Relaxed point defects in Nb2C (P-3m1)

Each is one defect in a periodic cell, named by the atoms that it adds and removes. Nearby atoms may have rearranged, and its site needn't be the most stable one. Unless it was free, the lattice is the bulk crystal's, which may come from another functional.

Ca in place of one Nb atom (C18CaNb35), relaxed in PBEsol:
54
Lattice="-9.3299 0 0 4.6649 -8.0799 0 0 0 9.8946" pbc="T T T"
Nb -1.545 -6.278 1.218
Nb 1.545 -6.278 1.218
Nb -6.23 -3.586 1.218
Nb -3.1 -3.586 1.218
Nb 0 -3.591 1.24
Nb -7.775 -0.909 1.218
Nb -4.665 -0.898 1.223
Nb -1.554 -0.909 1.218
Ca -4.665 -6.284 1.417
Nb 0 -7.177 3.708
Nb -1.57 -4.497 3.695
Nb 1.57 -4.497 3.695
Nb -6.224 -1.798 3.708
Nb -3.106 -1.798 3.708
Nb 0 -1.778 3.695
Nb -3.067 -7.207 3.77
Nb 3.067 -7.207 3.77
Nb -4.665 -4.439 3.77
C 0 -5.384 4.936
C -1.553 -2.695 4.936
C 1.553 -2.695 4.936
C -4.665 -8.077 4.968
C -6.218 -5.388 4.968
C -3.112 -5.388 4.968
C -4.665 -2.685 4.961
C -6.213 -0.004 4.961
C -3.117 -0.004 4.961
Nb -4.665 -6.284 6.19
Nb -1.55 -6.278 6.19
Nb 1.55 -6.278 6.19
Nb -6.228 -3.59 6.19
Nb -3.102 -3.59 6.19
Nb 0 -3.591 6.151
Nb -7.778 -0.905 6.19
Nb -4.665 -0.898 6.182
Nb -1.552 -0.905 6.19
Nb -1.534 -4.477 8.629
Nb 1.534 -4.477 8.629
Nb 0 -1.82 8.629
Nb -3.129 -7.171 8.667
Nb 0 -7.186 8.655
Nb 3.129 -7.171 8.667
Nb -4.665 -4.51 8.667
Nb -6.217 -1.794 8.655
Nb -3.113 -1.794 8.655
C -3.042 -5.347 9.846
C 3.042 -5.347 9.846
C 0 -0.078 9.846
C -1.557 -8.079 9.89
C 1.557 -8.079 9.89
C 0 -5.388 9.883
C -7.774 -2.693 9.883
C -4.665 -2.696 9.89
C -1.556 -2.693 9.883
